Relaxed structures from a DFT study of these cases:
- an N vacancy with added O near the interface of Si3N4 on Si(001)
- an N vacancy near the interface of Si3N4 on Si(001)

They can include metastable forms and reference structures, such as a clean host or a free molecule. Learned potentials proposed many of the starting structures, and made any amorphous part.

A periodic cell (H18N71OSi163, charge -1), relaxed in r2SCAN:
253
Lattice="11.5491 0 0 0 11.5491 0 0.5542 0.4135 28.1478" pbc="T T T"
N 6.856 3.52 0.027
Si 6.563 8.938 0.038
N 11.398 5.014 0.08
N 6.564 10.626 0.124
H 0.101 5.981 0.251
N 4.033 3.923 0.459
N 4.161 0.214 0.571
Si 9.714 0.444 0.799
Si 9.921 4.548 0.974
Si 9.713 8.451 0.978
Si 2.474 3.455 1.138
Si 5.635 3.793 1.21
Si 2.553 11.515 1.238
Si 2.814 7.727 1.325
Si 5.651 11.408 1.408
Si 5.209 7.833 1.545
Si 9.965 2.364 2.213
Si 2.122 5.666 2.337
Si 9.765 6.38 2.374
Si 5.88 5.807 2.504
Si 9.625 10.198 2.482
Si 5.99 1.916 2.574
Si 2.163 9.639 2.578
Si 2.265 1.807 2.701
Si 5.715 9.678 2.929
Si 8.033 2.171 3.721
Si 0.183 6.065 3.698
Si 0.2 2.158 3.783
Si 7.868 6.055 3.769
Si 0.097 9.893 3.765
Si 3.961 5.782 3.883
Si 7.821 9.856 3.955
Si 4.143 1.942 4.051
Si 3.839 9.745 4.219
Si 0.181 4.121 5.107
Si 7.926 4.089 5.115
Si 0.165 7.937 5.14
Si 0.164 0.238 5.187
Si 7.891 0.283 5.222
Si 7.85 7.895 5.239
Si 4.043 3.94 5.298
Si 3.946 7.712 5.316
Si 4.001 0.137 5.489
Si 9.826 4.079 6.514
Si 9.81 0.203 6.592
Si 2.06 4.051 6.563
Si 6.016 4.05 6.557
Si 2.019 7.866 6.612
Si 5.927 7.858 6.596
Si 9.807 7.878 6.551
Si 2.01 0.224 6.684
Si 6.008 0.209 6.677
Si 9.812 2.173 7.913
Si 9.81 5.97 7.936
Si 9.81 9.797 7.94
Si 2.036 2.174 7.985
Si 5.974 2.169 7.977
Si 2.053 5.954 7.961
Si 5.963 5.954 7.954
Si 2.067 9.792 7.97
Si 5.97 9.783 7.965
Si 4.006 2.181 9.293
Si 7.908 2.178 9.31
Si 11.685 2.179 9.349
Si 4.009 5.985 9.287
Si 7.88 5.979 9.306
Si 11.71 5.962 9.339
Si 4.019 9.808 9.299
Si 7.888 9.783 9.32
Si 11.716 9.778 9.346
Si 4.017 0.216 10.597
Si 7.889 0.217 10.601
Si 11.716 0.206 10.627
Si 4 4.097 10.68
Si 7.874 4.095 10.707
Si 11.716 4.09 10.743
Si 4.02 7.884 10.692
Si 7.877 7.87 10.709
Si 11.73 7.856 10.742
Si 5.95 0.26 11.926
Si 2.104 0.241 11.961
Si 5.916 4.107 12.045
Si 9.797 11.71 11.966
Si 2.114 4.115 12.096
Si 9.789 4.111 12.081
Si 9.788 7.834 12.086
Si 2.125 7.876 12.115
Si 5.939 7.89 12.074
Si 9.801 2.102 13.26
Si 5.87 2.15 13.336
Si 2.087 9.896 13.338
Si 5.972 9.915 13.289
Si 2.149 2.141 13.358
Si 9.794 9.796 13.354
Si 5.914 5.976 13.506
Si 2.153 5.98 13.587
Si 9.801 5.973 13.563
Si 7.856 2.038 14.536
Si 11.72 2.092 14.584
Si 4.049 10.102 14.603
Si 7.866 9.785 14.688
Si 11.71 9.828 14.709
Si 4.013 2.232 14.824
Si 7.819 5.879 14.901
Si 11.751 5.986 14.946
Si 4.088 6.012 15.045
Si 11.62 0.237 15.993
Si 4.13 8.27 15.96
Si 7.853 11.755 15.964
Si 7.901 3.771 16.068
Si 11.774 3.882 16.07
Si 7.773 7.894 16.138
Si 3.925 0.332 16.205
Si 11.857 8.016 16.225
Si 4.043 3.981 16.481
H 9.609 9.794 17.165
Si 9.703 0.705 17.335
Si 9.845 3.178 17.255
Si 9.755 8.301 17.288
Si 2.378 8.694 17.408
Si 5.988 11.726 17.377
Si 1.844 0.308 17.509
Si 1.973 3.378 17.544
Si 5.905 8.553 17.464
Si 6.183 3.261 17.621
N 6.064 10.156 18.176
N 2.095 10.222 18.27
N 6.267 1.578 18.444
N 2.781 7.406 18.53
N 5.657 7.391 18.74
O 0.85 0.835 18.803
H 6.402 6.704 18.823
N 9.815 3.982 18.861
H 11.598 7.147 18.874
H 6.815 10.12 18.878
N 6.674 4.335 18.956
N 1.367 4.436 18.956
N 4.043 5.091 19.443
Si 4.186 6.825 19.401
Si 1.364 7.3 19.522
N 11.082 9.873 19.495
Si 9.841 11.111 19.502
Si 9.811 8.659 19.599
Si 8.251 4.041 19.673
Si 11.359 4.143 19.73
Si 1.215 10.142 19.801
N 8.652 9.957 20.064
Si 6.41 1.677 20.203
Si 5.389 4.289 20.188
Si 2.486 4.866 20.241
Si 0.465 1.11 20.358
N 1.624 8.699 20.531
N 7.819 2.602 20.629
N 11.941 2.768 20.645
N 10.389 0.63 20.687
N 5.106 2.693 20.709
N 1.758 6.304 20.806
H 3.964 10.205 20.919
H 9.78 1.396 20.962
N 9.31 7.707 20.988
H 6.104 8.638 21.047
N 1.491 11.411 21.029
N 8.409 5.023 21.093
N 10.983 5.007 21.245
N 4.157 7.157 21.188
N 5.989 0.531 21.49
Si 2.57 7.707 21.523
H 6.511 5.793 21.609
Si 8.33 9.149 21.585
N 5.792 5.083 21.676
Si 9.632 6.103 21.674
N 3.087 4.341 21.805
N 6.605 9.165 21.763
N 3.989 10.364 21.928
Si 11.236 3.454 22.035
Si 8.274 3.58 22.008
Si 4.884 1.764 22.149
Si 4.281 5.681 22.2
Si 5.704 10.543 22.291
Si 2.653 11.421 22.319
N 3.177 1.533 22.383
N 9.762 2.789 22.418
H 11.595 8.725 22.455
Si 2.506 3.071 22.826
H 11.038 11.472 22.816
N 11.315 7.954 23.05
N 2.414 8.068 23.119
N 0.817 3 23.205
N 8.962 9.505 23.219
N 9.311 6.377 23.418
N 7.96 3.788 23.729
N 5.445 2.005 23.812
Si 9.822 8.056 23.821
N 10.906 11.471 23.83
N 8.225 0.917 23.858
Si 9.085 2.401 23.923
N 4.219 5.919 23.91
Si 1.108 7.408 23.929
N 2.141 10.81 23.907
N 6.057 10.796 24.005
N 1.361 5.763 24.074
H 4.458 7.896 24.239
Si 9.234 11.048 24.169
Si 6.59 0.855 24.44
N 3.077 3.5 24.37
Si 2.681 9.204 24.352
H 0.592 5.245 24.487
Si 8.393 5.306 24.478
Si 2.825 5.175 24.732
N 4.314 8.779 24.72
Si 11.977 2.715 24.831
Si 0.803 11.503 24.805
N 7.046 6.285 24.883
Si 5.498 5.615 25.008
N 10.269 2.484 25.083
Si 4.466 2.77 25.058
N 1.406 8.387 25.345
Si 5.564 9.745 25.289
N 1.28 1.463 25.547
N 10.099 8.37 25.554
N 5.238 4.114 25.784
N 11.946 4.063 25.889
N 8.81 10.812 25.851
N 9.115 4.866 26.015
N 6.581 0.989 26.186
N 11.886 10.679 26.174
N 3.923 1.709 26.311
Si 10.309 3.704 26.25
N 6.987 8.819 26.286
Si 11.666 9 26.276
Si 6.768 7.055 26.441
Si 8.825 9.202 26.352
N 2.812 5.316 26.475
N 4.76 10.557 26.528
N 5.195 6.494 26.565
Si 2.304 1.699 26.939
Si 5.039 0.616 26.996
H 4.044 10.019 26.997
Si 8.008 11.919 27.024
Si 1.414 4.558 27.146
Si 4.439 5.04 27.059
H 10.275 3.251 27.639
Si 8.583 5.069 27.679
N 7.788 6.567 27.69
Si 12.003 11.047 27.844
N 9.043 1.311 27.891
N 2.054 3.168 27.934
H 2.989 8.33 28.042
N 11.61 9.211 28.049
N 2.041 11.868 28.001
H 7.744 2.965 28.117
H 8.383 7.299 28.071
N 8.845 8.984 28.064

A periodic cell (H18N71OSi163, net moment 1 μB), relaxed in r2SCAN:
253
Lattice="11.5491 0 0 0 11.5491 0 0.5542 0.4135 28.1478" pbc="T T T"
N 6.863 3.525 0.026
Si 6.571 8.943 0.044
N 11.405 5.017 0.077
N 6.569 10.632 0.123
H 0.11 5.982 0.251
N 4.04 3.926 0.463
N 4.166 0.217 0.572
Si 9.72 0.451 0.799
Si 9.929 4.55 0.972
Si 9.719 8.458 0.98
Si 2.48 3.457 1.139
Si 5.643 3.797 1.212
Si 2.557 11.517 1.237
Si 2.815 7.729 1.322
Si 5.655 11.412 1.411
Si 5.21 7.835 1.543
Si 9.969 2.369 2.213
Si 2.124 5.668 2.336
Si 9.769 6.384 2.371
Si 5.884 5.81 2.504
Si 9.627 10.205 2.482
Si 5.994 1.92 2.575
Si 2.164 9.64 2.575
Si 2.266 1.809 2.7
Si 5.717 9.679 2.928
Si 8.036 2.175 3.72
Si 0.184 6.067 3.696
Si 0.201 2.162 3.783
Si 7.871 6.06 3.767
Si 0.098 9.896 3.763
Si 3.963 5.785 3.881
Si 4.144 1.946 4.048
Si 7.822 9.86 3.953
Si 3.839 9.747 4.216
Si 0.178 4.124 5.106
Si 7.925 4.093 5.113
Si 0.163 7.94 5.137
Si 0.162 0.241 5.184
Si 7.889 0.287 5.218
Si 7.849 7.899 5.237
Si 4.04 3.943 5.295
Si 3.945 7.714 5.314
Si 3.998 0.14 5.483
Si 9.822 4.083 6.513
Si 9.804 7.882 6.55
Si 9.807 0.206 6.588
Si 2.058 4.053 6.559
Si 6.013 4.053 6.553
Si 2.016 7.869 6.608
Si 5.925 7.861 6.593
Si 2.007 0.227 6.679
Si 6.004 0.213 6.67
Si 9.805 2.174 7.909
Si 9.803 5.974 7.934
Si 9.803 9.802 7.936
Si 2.03 2.176 7.98
Si 5.967 2.17 7.971
Si 2.047 5.956 7.955
Si 5.958 5.955 7.951
Si 2.06 9.796 7.964
Si 5.962 9.788 7.958
Si 3.999 2.183 9.288
Si 7.899 2.177 9.305
Si 11.678 2.18 9.342
Si 4.002 5.988 9.281
Si 7.872 5.981 9.307
Si 11.703 5.964 9.333
Si 4.012 9.812 9.293
Si 7.877 9.792 9.313
Si 11.709 9.783 9.34
Si 4.006 0.218 10.593
Si 7.877 0.221 10.604
Si 11.706 0.209 10.623
Si 3.991 4.099 10.672
Si 7.866 4.09 10.701
Si 11.705 4.092 10.735
Si 4.007 7.889 10.684
Si 7.856 7.882 10.698
Si 11.717 7.86 10.732
Si 5.934 0.266 11.929
Si 2.093 0.243 11.957
Si 5.906 4.112 12.035
Si 9.789 11.712 11.965
Si 2.103 4.118 12.085
Si 9.78 4.103 12.075
Si 9.767 7.841 12.063
Si 2.111 7.882 12.105
Si 5.919 7.907 12.07
Si 9.801 2.098 13.27
Si 5.859 2.162 13.334
Si 9.77 9.792 13.343
Si 2.061 9.898 13.335
Si 5.943 9.928 13.302
Si 2.141 2.146 13.35
Si 5.91 5.986 13.486
Si 9.765 5.981 13.529
Si 2.137 5.982 13.572
Si 7.845 2.043 14.531
Si 11.73 2.068 14.599
Si 4.008 10.109 14.616
Si 7.846 9.78 14.683
Si 11.682 9.804 14.7
Si 3.994 2.249 14.823
Si 7.803 5.889 14.894
Si 11.711 6 14.895
Si 4.083 6.037 15.013
Si 7.831 11.753 15.946
Si 11.68 3.91 16.021
Si 4.116 8.269 15.966
Si 11.587 11.749 16.002
Si 7.88 3.778 16.058
Si 7.755 7.898 16.142
Si 3.927 0.357 16.214
Si 11.82 7.987 16.219
Si 4.087 4.02 16.457
H 9.609 9.795 17.161
Si 9.671 0.701 17.324
Si 9.81 3.177 17.264
Si 9.733 8.302 17.3
Si 1.938 3.835 17.447
Si 2.341 8.598 17.401
Si 5.99 11.729 17.389
Si 5.891 8.555 17.469
Si 1.853 11.67 17.464
Si 6.191 3.262 17.633
N 6.054 10.159 18.185
N 2.075 10.133 18.271
N 6.27 1.584 18.445
N 2.751 7.361 18.556
O 1.233 1.099 18.683
N 5.638 7.385 18.734
H 6.39 6.706 18.824
N 9.813 3.998 18.856
N 1.346 4.573 18.949
H 11.574 7.151 18.936
H 6.797 10.122 18.895
N 6.669 4.344 18.956
Si 4.18 6.812 19.413
N 4.034 5.077 19.451
N 11.106 9.88 19.478
Si 9.876 11.126 19.469
Si 1.35 7.269 19.575
Si 9.815 8.677 19.608
Si 8.246 4.057 19.673
Si 11.347 4.196 19.726
Si 1.228 10.094 19.828
N 8.694 10.005 20.096
Si 0.624 1.192 20.22
Si 6.424 1.678 20.211
Si 5.39 4.284 20.199
Si 2.491 4.872 20.286
N 10.528 0.741 20.489
N 7.835 2.607 20.614
N 0.483 2.839 20.609
N 1.627 8.676 20.569
H 9.922 1.514 20.748
N 5.117 2.688 20.709
N 1.763 6.295 20.869
H 4.001 10.222 20.898
N 1.541 11.43 20.944
N 9.316 7.723 20.988
N 8.416 5.031 21.09
H 6.123 8.632 21.054
N 10.98 5.021 21.244
N 4.17 7.149 21.192
N 6.004 0.532 21.491
H 6.534 5.782 21.61
Si 2.592 7.699 21.557
Si 8.348 9.167 21.602
N 5.805 5.082 21.676
Si 9.631 6.118 21.681
N 3.116 4.331 21.819
N 6.624 9.173 21.759
N 4.005 10.36 21.91
Si 11.267 3.455 22.019
Si 8.305 3.576 21.998
Si 4.899 1.762 22.155
Si 4.304 5.678 22.218
Si 5.718 10.543 22.296
Si 2.668 11.42 22.292
N 3.187 1.531 22.373
N 9.795 2.772 22.384
H 11.614 8.747 22.497
Si 2.526 3.065 22.839
H 11.051 11.501 22.807
N 11.328 7.953 23.059
N 2.433 8.063 23.142
N 0.836 2.999 23.194
N 8.979 9.509 23.227
N 9.319 6.385 23.419
N 7.998 3.785 23.711
N 8.239 0.919 23.849
N 5.457 2.009 23.812
Si 9.836 8.059 23.834
N 10.915 11.483 23.818
Si 9.115 2.393 23.902
N 4.233 5.919 23.918
Si 1.12 7.407 23.947
N 2.136 10.807 23.873
N 6.07 10.8 24.005
N 1.373 5.762 24.079
H 4.466 7.9 24.249
Si 9.245 11.054 24.175
Si 6.605 0.859 24.441
N 3.09 3.499 24.378
Si 2.691 9.212 24.362
H 0.608 5.245 24.504
Si 8.407 5.303 24.478
Si 2.837 5.176 24.74
N 4.327 8.789 24.72
Si 11.996 2.719 24.826
Si 0.813 11.51 24.795
N 7.059 6.281 24.883
Si 5.512 5.615 25.018
N 10.29 2.487 25.067
Si 4.481 2.771 25.067
Si 5.58 9.749 25.295
N 1.417 8.395 25.355
N 1.3 1.465 25.535
N 10.108 8.374 25.561
N 5.251 4.115 25.79
N 11.96 4.064 25.884
N 8.821 10.818 25.852
N 9.126 4.86 26.011
N 6.591 0.994 26.185
Si 10.322 3.7 26.245
N 11.895 10.688 26.166
N 3.935 1.71 26.312
N 6.997 8.823 26.283
Si 11.674 9.01 26.281
Si 6.783 7.058 26.441
Si 8.832 9.208 26.356
N 2.824 5.321 26.479
N 4.769 10.562 26.527
N 5.209 6.496 26.568
Si 2.316 1.701 26.937
Si 5.051 0.618 27
H 4.063 10.018 27.006
Si 8.017 11.925 27.027
Si 1.423 4.56 27.147
Si 4.45 5.044 27.066
H 10.291 3.243 27.632
Si 8.594 5.068 27.678
N 7.807 6.571 27.686
Si 12.009 11.058 27.839
N 9.051 1.32 27.89
N 2.063 3.169 27.931
H 2.992 8.332 28.038
N 11.614 9.226 28.048
N 2.047 11.871 27.996
H 7.75 2.969 28.117
H 8.398 7.301 28.072
N 8.851 8.991 28.067

A periodic cell (H18N71OSi163, charge +1), relaxed in r2SCAN:
253
Lattice="11.5491 0 0 0 11.5491 0 0.5542 0.4135 28.1478" pbc="T T T"
N 6.839 3.523 0.022
N 11.379 5.018 0.079
Si 6.553 8.945 0.055
N 6.543 10.633 0.119
H 0.091 5.979 0.267
N 4.022 3.927 0.465
N 4.15 0.216 0.573
Si 9.701 0.442 0.807
Si 9.91 4.544 0.984
Si 9.702 8.448 0.984
Si 2.464 3.458 1.15
Si 5.626 3.793 1.216
Si 2.545 11.516 1.248
Si 2.806 7.725 1.328
Si 5.639 11.413 1.415
Si 5.201 7.828 1.552
Si 9.96 2.359 2.221
Si 2.116 5.664 2.344
Si 9.757 6.377 2.381
Si 5.877 5.802 2.51
Si 9.619 10.194 2.488
Si 5.986 1.915 2.579
Si 2.159 9.634 2.582
Si 2.262 1.804 2.71
Si 5.712 9.676 2.932
Si 8.03 2.16 3.726
Si 0.177 6.056 3.701
Si 0.196 2.146 3.79
Si 7.863 6.045 3.776
Si 0.093 9.884 3.768
Si 3.959 5.771 3.888
Si 7.817 9.846 3.96
Si 4.142 1.931 4.058
Si 3.837 9.734 4.224
Si 0.183 4.109 5.108
Si 7.927 4.077 5.119
Si 0.165 7.927 5.141
Si 0.164 0.224 5.194
Si 7.891 0.271 5.228
Si 7.85 7.883 5.244
Si 4.046 3.928 5.303
Si 3.949 7.699 5.32
Si 4.005 0.123 5.495
Si 9.831 4.061 6.513
Si 9.81 0.184 6.599
Si 2.063 4.034 6.563
Si 6.02 4.035 6.562
Si 2.021 7.849 6.612
Si 5.93 7.84 6.602
Si 9.81 7.862 6.551
Si 2.012 0.206 6.688
Si 6.013 0.191 6.686
Si 9.818 2.156 7.913
Si 9.821 5.951 7.93
Si 9.812 9.774 7.946
Si 2.043 2.158 7.985
Si 5.982 2.153 7.981
Si 2.06 5.936 7.959
Si 5.973 5.935 7.961
Si 2.071 9.771 7.972
Si 5.977 9.761 7.972
Si 4.013 2.162 9.293
Si 7.919 2.16 9.313
Si 11.692 2.159 9.347
Si 11.718 5.938 9.334
Si 4.016 5.963 9.287
Si 7.9 5.954 9.304
Si 7.894 9.749 9.332
Si 4.025 9.783 9.302
Si 11.722 9.753 9.348
Si 4.027 0.193 10.592
Si 7.906 0.194 10.596
Si 11.726 0.184 10.622
Si 4.009 4.076 10.681
Si 7.894 4.077 10.711
Si 11.725 4.069 10.74
Si 7.897 7.827 10.723
Si 11.738 7.825 10.739
Si 4.029 7.857 10.695
Si 5.966 0.232 11.912
Si 2.114 0.218 11.952
Si 5.93 4.093 12.039
Si 9.811 11.686 11.964
Si 2.12 4.09 12.095
Si 9.809 4.087 12.09
Si 2.129 7.844 12.111
Si 5.95 7.837 12.076
Si 9.813 7.801 12.104
Si 5.903 2.131 13.306
Si 9.817 2.074 13.263
Si 2.093 9.868 13.32
Si 6.024 9.871 13.253
Si 2.157 2.114 13.353
Si 9.819 9.775 13.354
Si 5.907 5.934 13.539
Si 2.157 5.948 13.591
Si 9.819 5.939 13.589
Si 7.872 2.022 14.533
Si 4.091 10.007 14.522
Si 11.735 2.05 14.594
Si 7.893 9.755 14.684
Si 11.732 9.809 14.715
Si 4.047 2.208 14.779
Si 7.827 5.858 14.911
Si 11.782 5.959 14.98
Si 4.056 5.968 15.085
Si 4.135 8.251 15.977
Si 7.896 11.732 15.95
Si 11.667 11.755 16.033
Si 4.085 0.249 16.054
Si 7.881 3.752 16.068
Si 11.735 3.83 16.091
Si 7.778 7.874 16.142
Si 11.865 8.015 16.245
Si 4.056 3.883 16.514
H 9.611 9.792 17.185
Si 2.086 0.269 17.3
Si 9.728 0.715 17.334
Si 9.81 3.175 17.271
Si 9.756 8.295 17.286
Si 2.376 8.74 17.414
Si 6.055 11.702 17.383
Si 5.92 8.541 17.471
Si 6.188 3.233 17.636
Si 1.921 3.385 17.625
O 1.974 1.755 18.113
N 6.075 10.142 18.188
N 2.102 10.341 18.303
N 6.275 1.56 18.452
N 2.789 7.463 18.542
H 6.4 6.687 18.825
N 5.67 7.391 18.755
N 9.793 3.992 18.87
H 11.6 7.169 18.861
H 6.81 10.093 18.909
N 6.659 4.331 18.957
N 1.359 4.387 18.997
N 4.026 5.113 19.434
Si 4.191 6.849 19.412
Si 9.781 11.097 19.447
Si 1.361 7.344 19.514
N 11.06 9.915 19.492
Si 9.784 8.652 19.593
Si 8.227 4.054 19.686
Si 11.312 4.166 19.742
Si 1.178 10.163 19.789
N 8.624 9.948 20.039
Si 6.399 1.683 20.212
Si 5.371 4.305 20.187
Si 2.486 4.898 20.257
N 1.614 8.746 20.528
N 7.821 2.604 20.637
N 10.228 0.671 20.652
N 5.098 2.708 20.706
N 11.893 2.78 20.657
Si 11.812 1.152 20.766
H 9.582 1.461 20.771
N 1.744 6.338 20.788
H 3.972 10.304 20.854
N 9.288 7.721 20.985
H 6.086 8.662 21.026
N 1.41 11.488 20.974
N 8.395 5.036 21.099
N 10.972 5.045 21.239
N 4.147 7.178 21.189
N 5.972 0.545 21.491
Si 2.565 7.735 21.52
H 6.499 5.812 21.606
Si 8.305 9.161 21.587
N 5.776 5.105 21.668
Si 9.602 6.131 21.689
N 6.581 9.185 21.749
N 3.073 4.368 21.809
N 3.957 10.397 21.872
Si 8.252 3.599 22.026
Si 11.212 3.53 22.073
Si 4.878 1.784 22.155
Si 4.276 5.707 22.217
Si 5.683 10.557 22.293
Si 2.655 11.456 22.317
N 3.157 1.559 22.36
N 9.755 2.829 22.43
H 11.577 8.714 22.447
Si 2.504 3.099 22.836
H 11.078 11.18 22.869
N 11.291 7.942 23.037
N 2.388 8.076 23.109
N 0.807 2.996 23.192
N 8.955 9.521 23.202
N 9.288 6.387 23.422
N 7.937 3.795 23.738
N 8.209 0.932 23.849
N 5.425 2.016 23.811
Si 9.806 8.067 23.83
N 10.893 11.457 23.827
Si 9.069 2.413 23.935
N 4.207 5.936 23.918
Si 1.088 7.409 23.927
N 2.102 10.817 23.859
N 6.035 10.808 23.998
N 1.343 5.764 24.078
H 4.438 7.903 24.234
Si 9.207 11.06 24.174
Si 2.659 9.21 24.346
Si 6.573 0.866 24.445
N 3.066 3.514 24.373
Si 8.374 5.313 24.496
H 0.592 5.266 24.554
Si 2.814 5.192 24.747
N 4.298 8.8 24.69
Si 11.972 2.723 24.838
Si 0.791 11.514 24.819
N 7.032 6.297 24.889
Si 5.486 5.629 25.023
N 10.267 2.479 25.08
Si 4.454 2.781 25.073
N 1.386 8.401 25.33
Si 5.551 9.752 25.293
N 1.28 1.469 25.537
N 10.085 8.387 25.549
N 5.222 4.127 25.789
N 8.788 10.821 25.846
N 11.937 4.07 25.887
N 9.105 4.861 26.017
N 6.566 0.999 26.184
N 11.893 10.686 26.183
N 3.911 1.716 26.313
Si 10.299 3.7 26.259
N 6.97 8.829 26.281
Si 11.653 9.009 26.284
Si 8.805 9.212 26.357
N 2.798 5.328 26.482
Si 6.756 7.068 26.452
N 4.731 10.568 26.515
N 5.18 6.507 26.57
Si 5.026 0.62 27.003
Si 2.296 1.704 26.952
H 4.045 10.018 27.016
Si 7.993 11.927 27.031
Si 4.427 5.052 27.074
Si 1.401 4.563 27.157
H 10.275 3.239 27.643
Si 8.572 5.069 27.689
N 7.787 6.573 27.686
N 9.039 1.312 27.888
N 2.043 3.172 27.936
Si 11.996 11.05 27.86
H 2.984 8.326 28.044
N 11.597 9.212 28.048
N 2.031 11.873 28.006
H 7.729 2.968 28.116
H 8.373 7.302 28.082
N 8.834 8.994 28.065
